TlBiI4 (Cmmm)

TlBiI4 was derived from TlSbI4 (Cmmm; itself a randomly generated crystal) by replacing Sb by Bi.

Method
VASP relaxed the cell in PBEsol, with PBE PAW potentials (I, Tl_d, Bi_d), a 450 eV cutoff, Gaussian smearing of 0.02 eV. That geometry also served for G0W0@PBE (ABINIT) and r2SCAN (VASP). A copy was also relaxed with the machine-learned potential PET-OMAD-S.

Computing times, on virtual CPUs of a shared server
Method | k-points | One run
PBEsol (VASP) | 4×4×6 | not given
r2SCAN (VASP) | 4×4×6 | not given
PBE0@PBE (GPAW) | 2×2×3 | 50 s on 2 CPUs
G0W0@PBE (ABINIT) | 2×2×3 | not given
PET-OMAD-S | n/a | under 1 s on 1 CPU
One run is the wall time to compute the 6-atom cell from scratch, at fixed geometry with those k-points, plus any analysis of its bands, orbitals and charges, which differs between methods.

The G0W0@PBE k-mesh misses a band edge, which was reached by a step of 0.27 eV along the PBEsol bands. Spin-orbit coupling is left out of the properties listed below, though the crystal holds Bi, I and Tl. The formation energy's elemental references include the I2 molecule.

Structure
data_TlBiI4
_symmetry_space_group_name_H-M 'Cmmm'
_symmetry_Int_Tables_number 65
_cell_length_a 10.948
_cell_length_b 11.16
_cell_length_c 4.521
_cell_angle_alpha 90
_cell_angle_beta 90
_cell_angle_gamma 90
loop_
_atom_site_label
_atom_site_fract_x
_atom_site_fract_y
_atom_site_fract_z
Bi1 0 0.5 0
I1 0.2226 0 0
I2 0 0.3093 0.5
Tl1 0 0 0.5

Tl has 6 I at 3.32 to 3.45 Å; Bi has 6 I at 3.04 to 3.10 Å.

Properties
Property | Method and value
Band gap (eV) | PBEsol gives 0.77, G0W0@PBE gives 1.64, r2SCAN gives 1.08
Formation energy (eV/atom) | PBEsol gives −0.643, PET-OMAD-S gives −0.606
Volume per atom (Å³) | PBEsol gives 46.03, PET-OMAD-S gives 46.20
Highest TO phonon at Γ (cm⁻¹) | PBEsol gives 123, PET-OMAD-S gives 118

In PBEsol the gap is indirect; the valence edge is mainly I p and Tl s; the conduction edge is mainly Bi p. The hybrid PBE0@PBE in the program GPAW disagrees on the band gap, giving 2.10 eV.

Stability
At 0 K, PBEsol finds a vibration that is very soft or unstable.